Relaxed structures: LaYRh4Si4

In LaYRh4Si4, one Si atom in 12 (site 1 of 2) was replaced by Ni or Ga. All runs used one cell of 30 atoms, in which the atoms and the lattice relaxed.

LaYRh4Si4 (Cmmm), relaxed in r2SCAN:
{"group": "Cmmm", "cell": {"a": 5.765, "b": 5.767, "c": 10.198}, "sites": [["La", "2a", 0, 0, 0], ["Rh", "8m", 0.25, 0.25, 0.2569], ["Si", "4k", 0, 0, 0.3808], ["Si", "4l", 0, 0.5, 0.1352], ["Y", "2c", 0, 0.5, 0.5]]}

LaYRh4Si4 (Cmmm), relaxed in PBEsol:
{"group": "Cmmm", "cell": {"a": 5.723, "b": 5.724, "c": 10.109}, "sites": [["La", "2a", 0, 0, 0], ["Rh", "8m", 0.25, 0.25, 0.2558], ["Si", "4k", 0, 0, 0.3807], ["Si", "4l", 0, 0.5, 0.1313], ["Y", "2c", 0, 0.5, 0.5]]}

Ni substituting for Si (site 1 of 2) in LaYRh4Si4 (Cmmm), 1 in 12, relaxed in r2SCAN:
{"group": "Cmm2", "cell": {"a": 5.781, "b": 17.348, "c": 10.136}, "sites": [["La", "2a", 0, 0, 0.9991], ["La", "4e", 0, 0.3335, 0.003], ["Ni", "2a", 0, 0, 0.4073], ["Rh", "4c", 0.25, 0.25, 0.2566], ["Rh", "4c", 0.25, 0.25, 0.7411], ["Rh", "8f", 0.2485, 0.4165, 0.7443], ["Rh", "8f", 0.2486, 0.0828, 0.2546], ["Si", "2a", 0, 0, 0.62], ["Si", "2b", 0, 0.5, 0.1376], ["Si", "2b", 0, 0.5, 0.8663], ["Si", "4e", 0, 0.1658, 0.1371], ["Si", "4e", 0, 0.1672, 0.8633], ["Si", "4e", 0, 0.3335, 0.6183], ["Si", "4e", 0, 0.3345, 0.3756], ["Y", "2b", 0, 0.5, 0.4932], ["Y", "4e", 0, 0.1626, 0.4955]]}

Ni substituting for Si (site 1 of 2) in LaYRh4Si4 (Cmmm), 1 in 12, relaxed in PBEsol:
{"group": "Cmm2", "cell": {"a": 5.737, "b": 17.218, "c": 10.049}, "sites": [["La", "2a", 0, 0, 0.9984], ["La", "4e", 0, 0.3336, 0.003], ["Ni", "2a", 0, 0, 0.4072], ["Rh", "4c", 0.25, 0.25, 0.2556], ["Rh", "4c", 0.25, 0.25, 0.7421], ["Rh", "8f", 0.2475, 0.0824, 0.2539], ["Rh", "8f", 0.2484, 0.4164, 0.7454], ["Si", "2a", 0, 0, 0.621], ["Si", "2b", 0, 0.5, 0.133], ["Si", "2b", 0, 0.5, 0.8701], ["Si", "4e", 0, 0.166, 0.1328], ["Si", "4e", 0, 0.1674, 0.8675], ["Si", "4e", 0, 0.3334, 0.6181], ["Si", "4e", 0, 0.3348, 0.3754], ["Y", "2b", 0, 0.5, 0.4935], ["Y", "4e", 0, 0.1629, 0.4955]]}

Ga substituting for Si (site 1 of 2) in LaYRh4Si4 (Cmmm), 1 in 12, relaxed in r2SCAN:
{"group": "Cmm2", "cell": {"a": 5.788, "b": 17.358, "c": 10.196}, "sites": [["Ga", "2a", 0, 0, 0.3848], ["La", "2a", 0, 0, 0.0009], ["La", "4e", 0, 0.3331, 0.0006], ["Rh", "4c", 0.25, 0.25, 0.257], ["Rh", "4c", 0.25, 0.25, 0.7426], ["Rh", "8f", 0.2465, 0.4151, 0.2525], ["Rh", "8f", 0.249, 0.4163, 0.7446], ["Si", "2a", 0, 0, 0.627], ["Si", "2b", 0, 0.5, 0.1356], ["Si", "2b", 0, 0.5, 0.866], ["Si", "4e", 0, 0.1669, 0.1354], ["Si", "4e", 0, 0.1671, 0.865], ["Si", "4e", 0, 0.3335, 0.6191], ["Si", "4e", 0, 0.334, 0.3792], ["Y", "2b", 0, 0.5, 0.5003], ["Y", "4e", 0, 0.1674, 0.4995]]}

Ga substituting for Si (site 1 of 2) in LaYRh4Si4 (Cmmm), 1 in 12, relaxed in PBEsol:
{"group": "Cmm2", "cell": {"a": 5.744, "b": 17.23, "c": 10.112}, "sites": [["Ga", "2a", 0, 0, 0.3856], ["La", "2a", 0, 0, 0.0006], ["La", "4e", 0, 0.3332, 0.0006], ["Rh", "4c", 0.25, 0.25, 0.2561], ["Rh", "4c", 0.25, 0.25, 0.7436], ["Rh", "8f", 0.2469, 0.4152, 0.2516], ["Rh", "8f", 0.2489, 0.4162, 0.7455], ["Si", "2a", 0, 0, 0.6271], ["Si", "2b", 0, 0.5, 0.1317], ["Si", "2b", 0, 0.5, 0.8695], ["Si", "4e", 0, 0.167, 0.1316], ["Si", "4e", 0, 0.1671, 0.8689], ["Si", "4e", 0, 0.3335, 0.619], ["Si", "4e", 0, 0.334, 0.379], ["Y", "2b", 0, 0.5, 0.5005], ["Y", "4e", 0, 0.1674, 0.4995]]}
